Relaxed structures from a DFT study of an O vacancy holding one H in amorphous InGaZnO4 (cooled at 270 K/ps)

They can include metastable forms and reference structures, such as a clean host or a free molecule. Learned potentials proposed many of the starting structures, and made any amorphous part.

A periodic cell (Ga24HIn24O95Zn24, charge +1), relaxed in r2SCAN:
168
Lattice="12.9061 0 0 0 12.9061 0 0 0 12.9061" pbc="T T T"
O 2.119 12.345 0.007
Zn 2.8 3.118 0.159
O 2.553 7.258 0.169
Zn 5.549 3.082 0.366
Zn 6.373 7.405 0.378
O 4.214 1.627 0.582
Ga 10.667 10.385 0.742
O 6.272 12.163 0.67
O 10.047 4.227 0.829
O 11.28 12.077 0.883
O 12.136 6.057 0.986
O 7.347 2.817 1.113
In 1.267 5.977 1.169
O 8.888 10.323 1.237
Zn 10.445 2.322 1.302
O 11.612 9.011 1.446
In 8.005 4.777 1.496
O 1.558 10.064 1.613
Zn 0.797 2.219 1.655
O 5.025 7.441 1.729
In 3.233 8.559 1.668
O 1.809 4.045 1.802
O 9.5 0.837 2.176
O 3.996 12.23 2.172
Zn 11.001 5.251 2.326
O 8.179 7.514 2.312
Ga 4.161 1.279 2.442
Zn 7.692 1.347 2.402
O 12.014 1.746 2.411
In 1.899 12.048 2.439
Ga 11.147 0.008 2.626
Ga 8.231 9.311 2.605
Zn 5.935 11.867 2.612
O 2.189 1.257 2.685
O 1.521 7.49 2.807
In 0.121 9.1 2.981
O 6.56 10.067 2.97
O 4.308 3.068 3.074
O 12.699 11.711 3.099
O 6.565 5.225 3.184
Ga 5.121 6.439 3.249
O 5.924 0.826 3.261
O 9.19 5.016 3.282
Ga 2.827 4.138 3.408
O 3.742 8.916 3.744
O 12.198 4.846 3.777
O 3.538 5.805 3.904
Ga 7.862 6.565 3.885
O 11.668 7.692 3.908
O 7.735 2.519 4.044
Zn 5.954 3.504 3.951
O 9.422 9.812 3.981
Ga 5.505 9.18 4.198
O 6.181 7.475 4.441
Ga 9.047 3.666 4.623
O 2.088 12.215 4.56
O 10.606 12.466 4.595
Zn 1.992 1.434 4.735
O 1.761 3.372 4.654
In 12.551 3.106 4.868
Ga 12.361 6.282 4.869
In 2.456 7.669 4.882
Ga 10.283 8.414 4.856
O 7.573 12.247 4.871
O 0.853 9.294 5.041
O 10.527 2.754 5.132
Ga 9.18 11.343 5.058
In 12.841 12.175 5.12
Ga 6.859 1.16 5.221
O 9.044 7.119 5.159
O 0.148 1.229 5.685
O 5.336 10.286 5.672
O 5.793 2.775 5.765
O 1.075 6.334 5.773
Zn 10.098 1.078 5.9
In 3.635 12.104 5.88
O 8.385 4.628 6.054
O 5.491 0.111 6.224
O 11.328 6.183 6.405
O 11.057 9.185 6.361
Ga 6.693 11.415 6.423
O 2.759 1.158 6.592
O 8.166 1.449 6.593
Ga 12.891 9.644 6.628
O 8.445 10.575 6.621
Ga 9.526 5.923 6.7
Zn 4.477 1.942 6.812
O 0.206 3.644 6.92
Zn 6.724 3.967 7.004
O 3.253 7.876 6.96
O 12.776 11.434 7.031
Ga 1.286 5.097 7.137
O 5.82 5.652 7.103
O 2.891 10.857 7.259
O 10.158 12.823 7.489
In 4.512 9.55 7.593
O 2.977 4.723 7.685
O 8.861 7.318 7.745
In 1.144 1.796 7.848
Zn 7.056 6.85 7.78
Zn 11.998 7.141 7.949
In 9.604 9.342 7.925
O 5.962 10.979 8.125
Ga 8.676 0.741 8.216
In 4.242 6.35 8.214
O 0.404 8.787 8.23
Zn 11.791 3.902 8.433
O 10.036 4.861 8.444
O 5.62 8.045 8.546
O 0.19 5.654 8.627
O 12.127 1.89 8.701
O 4.426 2.295 8.687
Zn 2.224 8.435 8.674
In 11.857 12.605 8.678
O 7.082 3.542 8.907
Zn 2.326 11.4 9.009
Ga 3.416 3.709 9.223
Ga 8.882 3.664 9.237
O 10.918 8.044 9.227
O 7.257 0.179 9.267
O 10.905 10.755 9.296
O 1.189 12.873 9.288
O 9.428 1.942 9.39
O 1.785 2.988 9.593
O 3.317 9.822 9.586
O 8.459 9.456 9.719
Zn 9.547 6.732 9.776
O 2.753 6.934 9.807
Ga 6.079 11.705 9.785
In 5.971 1.724 9.852
O 7.566 6.481 9.908
O 4.587 4.946 10.046
In 12.339 9.413 10.187
In 6.757 8.363 10.296
Zn 11.051 1.982 10.513
In 0.873 6.257 10.464
Ga 9.636 10.489 10.645
O 4.942 12.85 10.732
O 11.72 0.142 10.884
O 11.724 3.851 10.865
In 6.679 4.852 10.866
O 6.098 10.293 10.992
O 8.814 4.105 11.069
Zn 0.688 3.383 11.175
Zn 4.186 9.263 11.197
O 0.786 10.73 11.2
In 0.822 0.164 11.421
O 0.11 7.876 11.405
O 6.443 2.788 11.512
O 10.244 6.429 11.607
O 5.192 7.608 11.572
O 8.833 11.777 11.617
In 3.702 6.061 11.764
Ga 10.399 4.64 11.926
O 1.597 4.998 11.905
O 10.73 9.619 11.899
Zn 8.231 2.453 12.199
O 10.01 1.85 12.325
Zn 10.284 12.878 12.33
O 1.137 2.058 12.541
Ga 1.815 10.488 12.685
In 7.363 10.719 12.719
O 6.995 5.634 12.848
In 11.43 7.641 12.756
H 7.281 8.77 12.759
O 3.62 10.058 12.838
In 4.339 12.476 12.806
O 4.208 4.387 12.89

A periodic cell (Ga24HIn24O95Zn24, charge +1), relaxed in HSE06:
168
Lattice="12.9061 0 0 0 12.9061 0 0 0 12.9061" pbc="T T T"
Zn 2.807 3.116 0.161
O 2.555 7.22 0.175
Zn 5.556 3.097 0.348
Zn 6.361 7.382 0.379
O 4.228 1.641 0.592
O 6.241 12.123 0.649
Ga 10.649 10.356 0.744
O 10.05 4.228 0.816
O 11.249 12.046 0.886
O 12.153 6.065 0.998
O 7.351 2.825 1.107
In 1.273 5.956 1.16
O 8.871 10.292 1.23
Zn 10.437 2.311 1.273
O 11.622 8.999 1.44
In 8.011 4.772 1.493
Zn 0.804 2.2 1.642
O 1.547 10.087 1.639
O 5.016 7.43 1.732
In 3.227 8.539 1.659
O 1.816 4.042 1.8
O 9.498 0.835 2.175
O 3.979 12.24 2.161
O 12.006 1.739 2.343
Zn 11.01 5.236 2.325
O 8.165 7.514 2.314
Ga 4.161 1.278 2.446
Zn 7.695 1.36 2.408
In 1.904 12.041 2.485
Ga 11.151 0.019 2.602
Ga 8.211 9.306 2.611
Zn 5.909 11.855 2.592
O 2.19 1.245 2.687
O 1.531 7.478 2.792
In 0.132 9.057 2.969
O 6.546 10.062 2.983
O 4.293 3.054 3.103
O 12.702 11.783 3.107
O 5.925 0.818 3.25
O 6.561 5.22 3.182
Ga 5.119 6.433 3.249
O 9.18 5 3.269
Ga 2.82 4.135 3.413
O 3.742 8.888 3.74
O 12.176 4.85 3.808
O 3.537 5.798 3.903
Ga 7.857 6.56 3.877
O 11.667 7.698 3.918
Zn 5.949 3.497 3.958
O 9.399 9.8 3.99
O 7.732 2.514 4.055
Ga 5.5 9.165 4.206
O 6.181 7.464 4.434
O 1.737 3.38 4.644
Ga 9.045 3.664 4.623
O 2.079 12.226 4.586
O 10.588 12.458 4.601
Zn 1.97 1.448 4.738
In 12.542 3.14 4.926
Ga 12.359 6.294 4.881
In 2.458 7.667 4.883
Ga 10.274 8.412 4.857
O 7.563 12.24 4.888
O 0.846 9.271 5.029
O 10.524 2.751 5.123
O 9.052 7.1 5.143
Ga 9.169 11.335 5.062
In 12.808 12.212 5.12
Ga 6.853 1.153 5.223
O 0.14 1.251 5.687
O 5.352 10.252 5.689
O 5.8 2.77 5.775
O 1.08 6.336 5.773
Zn 10.081 1.07 5.892
In 3.606 12.133 5.911
O 8.404 4.623 6.061
O 5.467 0.103 6.203
O 11.332 6.2 6.413
O 11.05 9.184 6.359
Ga 6.686 11.405 6.417
O 2.748 1.178 6.606
O 8.16 1.423 6.592
Ga 12.881 9.65 6.611
O 8.448 10.577 6.63
Ga 9.534 5.926 6.702
Zn 4.483 1.937 6.824
O 0.217 3.661 6.951
Zn 6.724 3.985 7.002
O 3.266 7.887 6.96
O 12.763 11.438 7.007
O 5.823 5.668 7.124
Ga 1.289 5.119 7.155
O 2.909 10.858 7.265
O 10.165 12.836 7.509
In 4.524 9.561 7.598
O 2.979 4.753 7.698
O 8.864 7.325 7.729
Zn 7.056 6.876 7.792
In 1.149 1.805 7.865
In 9.604 9.341 7.923
Zn 12.001 7.155 7.96
O 5.952 11.008 8.122
Ga 8.681 0.745 8.22
In 4.248 6.369 8.218
O 0.402 8.81 8.225
O 10.044 4.869 8.447
Zn 11.804 3.908 8.473
O 0.206 5.681 8.643
O 5.62 8.062 8.557
O 12.145 1.879 8.703
O 4.45 2.317 8.692
Zn 2.227 8.446 8.654
In 11.86 12.604 8.68
O 7.093 3.558 8.908
Zn 2.338 11.402 9.011
Ga 3.43 3.725 9.216
Ga 8.888 3.677 9.231
O 10.913 8.063 9.226
O 7.263 0.195 9.278
O 10.914 10.756 9.309
O 1.189 12.864 9.29
O 9.435 1.962 9.368
O 1.807 2.991 9.58
O 3.318 9.824 9.585
O 8.462 9.443 9.714
Zn 9.55 6.75 9.787
O 2.768 6.952 9.806
Ga 6.084 11.718 9.786
In 5.983 1.735 9.85
O 7.57 6.499 9.919
O 4.594 4.959 10.048
In 12.339 9.418 10.19
In 6.754 8.372 10.304
Zn 11.038 1.969 10.513
In 0.906 6.28 10.466
Ga 9.642 10.46 10.646
O 4.956 12.869 10.732
O 11.736 0.142 10.883
O 11.724 3.832 10.861
In 6.69 4.863 10.853
O 6.096 10.3 10.98
O 8.819 4.112 11.061
Zn 0.699 3.377 11.165
Zn 4.178 9.256 11.201
O 0.763 10.719 11.233
In 0.829 0.15 11.41
O 0.104 7.874 11.388
O 6.444 2.808 11.494
O 10.273 6.423 11.608
O 5.197 7.6 11.568
O 8.837 11.741 11.618
In 3.712 6.058 11.763
Ga 10.404 4.636 11.915
O 1.594 4.997 11.883
O 10.725 9.594 11.904
Zn 8.228 2.47 12.194
O 9.991 1.827 12.309
Zn 10.288 12.859 12.321
O 1.154 2.044 12.521
H 7.283 8.771 12.72
Ga 1.814 10.492 12.703
In 7.361 10.708 12.708
O 7.003 5.616 12.844
In 11.451 7.632 12.752
In 4.342 12.522 12.793
O 4.205 4.392 12.877
O 3.582 9.979 12.858
O 2.169 12.34 12.851

A periodic cell (Ga24HIn24O95Zn24, net moment 1 μB), relaxed in r2SCAN:
168
Lattice="12.9061 0 0 0 12.9061 0 0 0 12.9061" pbc="T T T"
O 6.878 5.527 0.012
O 2.146 12.321 0.025
Zn 2.818 3.056 0.176
O 2.634 7.223 0.174
Zn 6.19 7.313 0.248
Zn 5.533 3.192 0.329
In 10.753 7.538 0.279
O 4.265 1.644 0.58
Ga 10.681 10.447 0.717
O 6.279 12.112 0.657
O 11.265 12.149 0.849
O 10.063 4.26 0.858
O 12.127 6.139 1.034
O 7.328 2.831 1.128
In 1.268 5.988 1.1
O 8.9 10.339 1.234
Zn 10.461 2.345 1.327
In 8.007 4.775 1.528
O 11.606 9.092 1.481
O 1.57 10.052 1.648
Zn 0.819 2.243 1.689
In 3.268 8.53 1.666
O 1.832 4.057 1.776
O 5.114 7.481 1.822
O 9.517 0.878 2.205
O 4.025 12.242 2.17
Ga 4.207 1.297 2.439
Zn 7.697 1.375 2.424
Zn 11.04 5.265 2.375
O 8.306 7.546 2.36
In 1.927 12.053 2.429
O 12.024 1.823 2.461
Ga 11.164 0.048 2.636
Ga 8.254 9.348 2.627
Zn 5.956 11.871 2.604
O 2.236 1.266 2.67
O 1.541 7.452 2.807
O 4.365 3.11 3.029
In 0.135 9.032 2.974
O 6.585 10.083 3.018
O 12.714 11.843 3.064
O 5.947 0.831 3.261
O 9.219 5.01 3.31
O 6.606 5.282 3.26
Ga 2.859 4.149 3.38
Ga 5.166 6.491 3.353
O 3.75 8.908 3.714
O 12.199 4.843 3.826
O 3.572 5.802 3.915
Ga 7.97 6.547 3.874
O 11.651 7.646 3.92
Zn 5.968 3.538 3.998
O 9.441 9.848 4.006
O 7.752 2.54 4.065
Ga 5.477 9.229 4.221
O 1.783 3.342 4.588
O 6.25 7.548 4.601
O 2.113 12.208 4.55
O 10.602 12.467 4.622
Zn 2.022 1.414 4.726
Ga 9.069 3.664 4.678
In 12.579 3.067 4.816
In 2.444 7.633 4.858
Ga 10.306 8.447 4.865
O 7.563 12.266 4.92
Ga 12.319 6.258 4.95
O 0.814 9.335 5.014
Ga 9.163 11.358 5.107
In 12.865 12.145 5.107
O 10.552 2.772 5.206
O 9.033 7.177 5.202
Ga 6.877 1.17 5.257
O 0.165 1.209 5.671
O 5.238 10.346 5.668
O 5.811 2.775 5.782
Zn 10.129 1.069 5.926
O 1.023 6.356 5.852
In 3.639 12.077 5.905
O 8.381 4.668 6.057
O 5.488 0.128 6.243
O 11.053 9.2 6.383
O 11.259 6.208 6.466
Ga 6.623 11.397 6.46
O 2.761 1.145 6.586
O 8.194 1.493 6.611
O 8.37 10.54 6.626
O 3.399 7.816 6.703
Ga 0.024 9.643 6.659
Zn 4.484 1.925 6.805
Ga 9.454 5.976 6.789
Zn 6.818 7.216 6.81
O 0.233 3.646 6.863
O 5.772 5.649 6.878
Zn 6.722 4.016 7.028
O 12.757 11.441 7.024
Ga 1.279 5.115 7.228
O 2.765 10.881 7.265
O 10.129 12.792 7.507
O 2.991 4.634 7.587
In 4.268 9.494 7.635
O 8.564 7.333 7.708
In 1.132 1.787 7.815
Zn 12.095 7.189 7.941
In 9.544 9.269 7.902
In 4.233 6.346 8.049
O 5.784 10.963 8.119
Ga 8.664 0.738 8.223
Zn 11.733 3.888 8.234
O 0.401 8.787 8.239
O 5.671 8.056 8.279
O 9.999 4.864 8.466
O 12.086 1.892 8.622
O 4.444 2.236 8.679
O 0.093 5.581 8.67
In 11.848 12.568 8.673
O 7.075 3.576 8.918
Zn 2.216 11.347 9.027
O 7.228 0.143 9.227
Ga 3.456 3.697 9.152
O 10.829 7.976 9.185
Ga 8.858 3.66 9.271
O 10.888 10.734 9.322
O 1.123 12.852 9.32
O 9.399 1.935 9.425
O 1.833 2.943 9.544
Zn 1.888 8.31 9.487
O 2.865 6.731 9.611
O 8.4 9.54 9.65
O 3.212 9.78 9.659
Zn 9.547 6.655 9.777
Ga 6.048 11.665 9.767
In 5.966 1.698 9.874
O 4.66 4.874 9.961
In 6.736 8.3 10.039
O 7.728 6.537 10.291
In 12.198 9.37 10.291
Zn 11.096 1.988 10.438
Ga 9.572 10.515 10.628
In 12.878 5.994 10.721
O 4.965 12.825 10.758
O 11.673 0.157 10.87
O 11.833 3.791 10.923
In 6.627 4.876 10.858
O 6.096 10.216 10.932
O 0.552 7.938 10.971
O 8.844 4.131 11.099
Zn 0.85 3.3 11.156
Zn 4.26 9.265 11.221
O 0.674 10.746 11.319
O 10.821 6.263 11.407
O 5.173 7.538 11.429
In 0.764 0.096 11.474
O 6.469 2.783 11.507
In 3.491 6.037 11.521
O 8.786 11.781 11.639
O 1.421 5.064 11.874
O 10.64 9.569 11.903
Ga 10.445 4.5 11.951
Zn 8.223 2.463 12.226
Zn 10.227 0.021 12.301
O 10.029 1.919 12.337
O 1.143 2.003 12.57
O 4.114 4.377 12.7
Ga 1.815 10.459 12.714
In 7.328 10.629 12.711
In 4.351 12.482 12.818
H 7.126 8.765 12.889
O 3.621 10.022 12.852

A periodic cell (Ga24HIn24O95Zn24, net moment 1 μB), relaxed in HSE06:
168
Lattice="12.9061 0 0 0 12.9061 0 0 0 12.9061" pbc="T T T"
O 6.885 5.512 0.001
Zn 2.822 3.061 0.177
O 2.63 7.181 0.187
Zn 6.179 7.293 0.247
Zn 5.54 3.22 0.308
In 10.74 7.504 0.315
O 4.279 1.666 0.589
O 6.249 12.079 0.633
Ga 10.666 10.412 0.72
O 10.064 4.253 0.836
O 11.239 12.111 0.855
O 7.333 2.849 1.123
In 1.267 5.966 1.099
O 12.139 6.123 1.054
O 8.886 10.315 1.232
Zn 10.449 2.329 1.291
In 8.015 4.782 1.518
O 11.613 9.076 1.483
Zn 0.824 2.225 1.677
In 3.257 8.507 1.66
O 1.56 10.079 1.672
O 1.836 4.053 1.779
O 5.098 7.467 1.815
O 9.509 0.871 2.199
O 4.011 12.257 2.157
Ga 4.206 1.3 2.441
Zn 7.697 1.392 2.425
O 12.013 1.805 2.377
Zn 11.045 5.231 2.381
O 8.276 7.541 2.362
In 1.933 12.049 2.467
Ga 11.166 0.056 2.606
Ga 8.231 9.341 2.626
Zn 5.932 11.862 2.582
O 2.236 1.257 2.671
O 1.547 7.446 2.798
In 0.143 9.003 2.967
O 6.569 10.08 3.022
O 4.347 3.097 3.06
O 12.717 11.898 3.077
O 5.947 0.825 3.247
O 9.204 4.993 3.294
O 6.598 5.276 3.256
Ga 5.159 6.486 3.346
Ga 2.849 4.146 3.388
O 3.748 8.882 3.706
O 12.174 4.845 3.866
O 3.569 5.798 3.912
Ga 7.95 6.545 3.87
O 11.649 7.656 3.931
Zn 5.963 3.531 4.003
O 9.411 9.83 4.012
O 7.747 2.534 4.075
Ga 5.468 9.218 4.222
O 1.759 3.348 4.584
O 6.24 7.539 4.586
O 2.104 12.218 4.57
O 10.584 12.455 4.628
Zn 2.002 1.425 4.732
Ga 9.067 3.66 4.673
In 12.575 3.108 4.897
In 2.448 7.636 4.865
Ga 10.291 8.439 4.866
O 7.554 12.258 4.934
Ga 12.322 6.278 4.959
O 0.811 9.304 5.004
Ga 9.151 11.344 5.104
In 12.832 12.186 5.107
O 10.547 2.756 5.178
O 9.036 7.151 5.186
Ga 6.872 1.164 5.258
O 0.159 1.231 5.679
O 5.239 10.331 5.67
O 5.817 2.769 5.792
O 1.032 6.352 5.849
Zn 10.109 1.058 5.916
In 3.624 12.09 5.913
O 8.405 4.654 6.069
O 5.467 0.122 6.22
O 11.04 9.203 6.377
Ga 6.618 11.391 6.449
O 11.268 6.233 6.473
O 2.752 1.156 6.598
O 8.19 1.466 6.61
Ga 0.011 9.647 6.638
O 8.374 10.541 6.633
O 3.408 7.829 6.705
Zn 4.491 1.909 6.816
Ga 9.471 5.971 6.788
O 0.242 3.659 6.909
O 5.778 5.662 6.91
Zn 6.831 7.216 6.852
Zn 6.724 4.024 7.026
O 12.748 11.444 6.999
Ga 1.28 5.136 7.246
O 2.79 10.885 7.264
O 10.142 12.808 7.53
O 2.991 4.666 7.602
In 4.284 9.504 7.632
O 8.59 7.338 7.695
In 1.145 1.791 7.837
In 9.547 9.271 7.903
Zn 12.092 7.207 7.957
In 4.234 6.367 8.052
O 5.784 10.987 8.112
Ga 8.669 0.743 8.228
O 0.399 8.801 8.218
Zn 11.763 3.891 8.318
O 5.675 8.074 8.294
O 10.011 4.876 8.473
O 12.116 1.877 8.64
O 4.471 2.261 8.681
O 0.105 5.606 8.69
In 11.856 12.565 8.676
O 7.088 3.594 8.92
Zn 2.229 11.344 9.018
Ga 3.472 3.713 9.146
O 7.234 0.161 9.238
O 10.829 8 9.196
Ga 8.867 3.676 9.267
O 10.902 10.738 9.338
O 1.127 12.838 9.321
O 9.408 1.957 9.4
O 1.86 2.944 9.538
Zn 1.889 8.316 9.458
O 2.886 6.749 9.618
O 8.405 9.53 9.646
O 3.22 9.781 9.65
Zn 9.556 6.666 9.782
Ga 6.053 11.678 9.762
In 5.974 1.707 9.875
O 4.667 4.884 9.966
In 6.736 8.307 10.052
O 7.728 6.548 10.284
In 12.197 9.381 10.314
Zn 11.078 1.964 10.449
Ga 9.578 10.492 10.629
In 12.894 6.023 10.732
In 6.635 4.888 10.837
O 4.976 12.843 10.753
O 11.694 0.15 10.876
O 11.825 3.776 10.897
O 0.563 7.956 10.944
O 6.095 10.225 10.918
Zn 0.847 3.3 11.141
O 8.856 4.143 11.092
Zn 4.258 9.27 11.223
O 10.856 6.262 11.409
O 5.178 7.541 11.428
O 0.661 10.746 11.355
In 0.78 0.084 11.46
O 6.47 2.803 11.489
In 3.493 6.043 11.518
O 8.787 11.751 11.637
Ga 10.457 4.506 11.935
O 1.408 5.063 11.862
O 10.64 9.558 11.903
Zn 8.22 2.49 12.223
O 10.006 1.89 12.314
Zn 10.233 12.901 12.298
O 1.162 1.995 12.544
O 4.104 4.388 12.684
Ga 1.817 10.468 12.734
In 7.327 10.621 12.701
In 4.356 12.535 12.806
H 7.144 8.77 12.857
O 3.584 9.946 12.87
O 2.195 12.32 12.877

A periodic cell (Ga24HIn24O95Zn24, charge -1), relaxed in r2SCAN:
168
Lattice="12.9061 0 0 0 12.9061 0 0 0 12.9061" pbc="T T T"
In 8.45 7.008 0.065
Zn 2.89 3.256 0.278
O 2.768 7.136 0.29
Zn 5.665 3.15 0.398
O 4.24 1.745 0.577
O 6.263 12.087 0.614
O 10.774 4.037 0.737
Ga 10.611 10.402 0.762
Zn 5.36 6.065 0.867
O 11.262 12.086 0.907
O 7.338 2.735 1.145
In 1.316 5.992 1.201
O 12.245 6.306 1.235
Zn 10.517 2.27 1.33
O 8.826 10.353 1.29
O 11.553 9.068 1.496
O 1.549 10.043 1.615
Zn 0.858 2.199 1.659
In 3.256 8.549 1.757
O 1.921 4.084 1.869
O 4.035 12.277 2.107
O 9.594 0.842 2.242
O 4.964 7.318 2.172
Zn 11.141 5.133 2.293
O 8.166 7.564 2.283
Zn 7.772 1.397 2.395
In 1.962 12.025 2.438
Ga 4.219 1.351 2.451
O 12.138 1.708 2.529
Zn 5.97 11.921 2.56
O 2.274 1.263 2.694
Ga 8.167 9.353 2.68
Ga 11.226 12.899 2.678
O 1.556 7.498 2.878
In 0.076 9.038 2.962
O 6.489 10.097 3.004
O 4.394 3.17 3.058
O 12.768 11.731 3.095
O 5.929 0.845 3.271
O 9.462 4.868 3.313
Ga 2.9 4.184 3.526
Ga 8.234 6.217 3.548
O 6.59 5.356 3.556
O 12.319 4.8 3.825
Ga 5.186 6.496 3.843
O 3.585 9.128 3.797
Zn 6.108 3.516 3.896
O 11.613 7.663 3.954
O 9.377 9.782 4.031
O 7.821 2.473 4.076
O 3.513 5.827 4.22
Ga 5.336 9.382 4.247
Ga 9.175 3.584 4.64
O 2.179 12.2 4.56
Zn 2.069 1.397 4.733
O 1.833 3.325 4.696
O 10.658 12.382 4.653
In 12.618 3.026 4.855
Ga 12.295 6.24 4.907
In 2.372 7.72 4.935
O 5.929 7.799 4.936
Ga 10.192 8.331 4.887
O 7.6 12.26 4.901
O 8.849 7.089 5.071
O 0.754 9.343 5.058
Ga 9.185 11.314 5.117
In 0.041 12.089 5.124
Ga 6.911 1.184 5.242
O 10.619 2.635 5.175
O 0.247 1.155 5.693
O 5.855 2.801 5.744
O 5.212 10.482 5.716
O 0.967 6.407 5.883
Zn 10.159 0.993 5.969
In 3.67 12.131 5.964
O 8.508 4.506 6.1
O 5.546 0.178 6.281
O 11.186 6.274 6.394
O 10.947 9.179 6.372
Ga 6.679 11.467 6.466
O 2.833 1.173 6.611
O 8.206 1.462 6.614
Zn 6.896 7.287 6.602
O 8.357 10.517 6.623
Ga 12.777 9.595 6.662
Zn 4.559 1.96 6.804
O 5.851 5.666 6.775
Ga 9.425 5.911 6.8
O 0.215 3.616 6.932
Zn 6.792 4.018 6.978
O 3.202 7.888 6.991
O 12.758 11.39 7.038
Ga 1.238 5.112 7.199
O 2.836 10.91 7.327
O 10.088 12.718 7.544
O 2.984 4.768 7.594
O 8.556 7.323 7.648
In 4.428 9.59 7.654
In 1.137 1.723 7.799
In 9.508 9.242 7.939
In 4.368 6.333 7.991
Zn 11.979 7.112 7.953
Ga 8.66 0.746 8.229
O 5.902 11.021 8.155
O 5.718 8.035 8.253
O 0.331 8.757 8.259
Zn 11.832 3.821 8.509
O 10.046 4.918 8.502
O 12.091 1.725 8.556
O 4.559 2.367 8.667
O 0.093 5.6 8.651
Zn 2.144 8.3 8.728
In 11.865 12.509 8.666
O 7.117 3.793 8.948
Ga 3.441 3.734 9.09
Zn 2.241 11.29 9.117
O 10.832 7.997 9.225
O 7.233 0.227 9.286
Ga 8.899 3.725 9.329
O 10.936 10.69 9.295
O 1.197 12.85 9.322
O 9.403 1.992 9.351
O 1.859 2.944 9.495
O 3.283 9.7 9.598
O 8.385 9.631 9.65
O 2.362 6.781 9.832
Ga 6.079 11.735 9.814
In 6.011 1.788 9.947
O 4.568 5.033 9.882
Zn 9.758 6.522 9.878
In 6.766 8.341 10.048
In 12.296 9.379 10.294
Zn 10.999 1.786 10.454
O 7.923 6.677 10.489
O 11.909 3.513 10.645
In 0.432 6.213 10.637
Ga 9.622 10.562 10.614
O 4.969 0.006 10.77
In 6.617 5.026 10.813
O 11.705 0.027 10.916
O 6.047 10.253 10.928
Zn 0.874 3.28 11.134
O 9.015 4.21 11.149
O 11.224 6.029 11.226
O 5.139 7.492 11.214
Zn 4.249 9.213 11.222
O 0.864 10.722 11.156
In 0.81 0.119 11.449
O 6.476 2.995 11.486
In 3.496 6.127 11.484
O 8.772 11.8 11.617
O 0.099 8.001 11.651
Ga 10.755 4.351 11.862
O 1.552 4.975 11.941
O 10.679 9.7 11.894
O 9.989 1.85 12.286
Zn 8.298 2.77 12.418
Zn 10.192 12.89 12.407
O 1.237 2.032 12.578
H 7.404 8.749 12.585
Ga 1.836 10.419 12.684
In 7.341 10.622 12.668
In 11.229 7.56 12.848
In 4.349 12.563 12.814
O 4.325 4.597 12.882
O 6.927 5.615 12.856
O 3.615 9.922 12.869
O 2.162 12.292 12.902
